Relaxed crystal structures

Y3GeTe2 (Immm), relaxed in r2SCAN+rVV10:
{"group": "Immm", "cell": {"a": 4.261, "b": 6.038, "c": 13.04}, "sites": [["Y", "2a", 0, 0, 0], ["Y", "4i", 0, 0, 0.3542], ["Ge", "2d", 0.5, 0, 0.5], ["Te", "4j", 0.5, 0, 0.1734]]}

Y2Ge (P-62m), relaxed in r2SCAN+rVV10:
{"group": "P-62m", "cell": {"a": 7.906, "c": 4.253}, "sites": [["Y", "3f", 0.4095, 0, 0], ["Y", "3g", 0.7447, 0, 0.5], ["Ge", "1a", 0, 0, 0], ["Ge", "2d", "1/3", "2/3", 0.5]]}

Sc2GeTe (R3m), no spin, relaxed in r2SCAN+rVV10:
{"group": "R3m", "cell": {"a": 3.992, "c": 20.339}, "sites": [["Sc", "3a", 0, 0, 0], ["Sc", "3a", 0, 0, 0.1909], ["Ge", "3a", 0, 0, 0.593], ["Te", "3a", 0, 0, 0.7634]]}

Sc2GeTe (P63/mmc), no spin, relaxed in r2SCAN+rVV10:
{"group": "P6_3/mmc", "cell": {"a": 4.004, "c": 13.353}, "sites": [["Sc", "4f", "1/3", "2/3", 0.1079], ["Ge", "2a", 0, 0, 0], ["Te", "2d", "1/3", "2/3", 0.75]]}

Y2CuGe3 (Fmmm), relaxed in r2SCAN+rVV10:
{"group": "Fmmm", "cell": {"a": 8.096, "b": 8.205, "c": 14.185}, "sites": [["Y", "8f", 0.25, 0.25, 0.25], ["Y", "8g", 0.2427, 0, 0], ["Cu", "8i", 0, 0, 0.3325], ["Ge", "8i", 0, 0, 0.1703], ["Ge", "16m", 0, 0.2389, 0.4145]]}

Y2CuGe3 (P6/mmm), relaxed in r2SCAN+rVV10:
{"group": "P6/mmm", "cell": {"a": 8.176, "c": 4.082}, "sites": [["Y", "1a", 0, 0, 0], ["Y", "3f", 0.5, 0, 0], ["Cu", "2d", "1/3", "2/3", 0.5], ["Ge", "6m", 0.1717, 0.3434, 0.5]]}

Y2Ge (Pnma), relaxed in r2SCAN+rVV10:
{"group": "Pnma", "cell": {"a": 7.775, "b": 4.375, "c": 9.08}, "sites": [["Y", "4c", 0.8591, 0.25, 0.0618], ["Y", "4c", 0.9677, 0.25, 0.6653], ["Ge", "4c", 0.2499, 0.25, 0.1325]]}
